Relaxed point defects in MgSe (P63mc)

Each is one defect in a periodic cell, named by the atoms that it adds and removes. Nearby atoms may have rearranged, and its site needn't be the most stable one. Unless it was free, the lattice is the bulk crystal's, which may come from another functional.

One Se vacancy (Mg36Se35), relaxed in HSE06:
71
Lattice="-12.7065 0 0 6.3533 -11.0042 0 0 0 13.595" pbc="T T T"
Mg -2.12 -8.553 0.002
Mg 2.12 -8.553 0.002
Mg -8.475 -4.895 0.002
Mg -4.231 -4.895 0.002
Mg -10.595 -1.224 0.002
Mg -2.112 -1.224 0.002
Mg -6.353 -8.559 0.314
Se -2.161 -8.559 2.586
Se 2.161 -8.559 2.586
Se -8.449 -4.928 2.586
Se -4.258 -4.928 2.586
Se 0 -4.891 2.569
Se -10.61 -1.185 2.586
Se -6.353 -1.223 2.572
Se -2.097 -1.185 2.586
Mg -4.406 -9.683 3.292
Mg 4.406 -9.683 3.292
Mg -6.353 -6.311 3.292
Mg 0 -9.78 3.392
Mg -2.117 -6.113 3.394
Mg 2.117 -6.113 3.394
Mg -8.472 -2.446 3.392
Mg -4.234 -2.446 3.392
Mg 0 -2.446 3.394
Se -4.271 -9.761 5.9
Se 4.271 -9.761 5.9
Se -6.353 -6.155 5.9
Se 0 -9.776 5.978
Se -2.119 -6.114 5.981
Se 2.119 -6.114 5.981
Se -8.475 -2.448 5.978
Se -4.231 -2.448 5.978
Se 0 -2.444 5.981
Mg -6.353 -8.559 6.82
Mg -2.143 -8.568 6.772
Mg 2.143 -8.568 6.772
Mg -8.45 -4.908 6.772
Mg -4.257 -4.908 6.772
Mg 0 -4.891 6.795
Mg -10.593 -1.196 6.772
Mg -6.353 -1.223 6.787
Mg -2.113 -1.196 6.772
Se -6.353 -8.559 9.397
Se -2.139 -8.574 9.371
Se 2.139 -8.574 9.371
Se -8.447 -4.901 9.371
Se -4.259 -4.901 9.371
Se 0 -4.891 9.376
Se -10.586 -1.197 9.371
Se -6.353 -1.223 9.374
Se -2.12 -1.197 9.371
Mg 0 -9.777 10.18
Mg -2.127 -6.119 10.172
Mg 2.127 -6.119 10.172
Mg -8.475 -2.448 10.18
Mg -4.231 -2.448 10.18
Mg 0 -2.435 10.172
Mg -4.252 -9.772 10.256
Mg 4.252 -9.772 10.256
Mg -6.353 -6.132 10.256
Se 0 -9.776 12.772
Se -2.119 -6.114 12.759
Se 2.119 -6.114 12.759
Se -8.476 -2.448 12.772
Se -4.231 -2.448 12.772
Se 0 -2.444 12.759
Se -4.281 -9.755 12.861
Se 4.281 -9.755 12.861
Se -6.353 -6.166 12.861
Mg 0 -4.891 13.573
Mg -6.353 -1.223 13.581
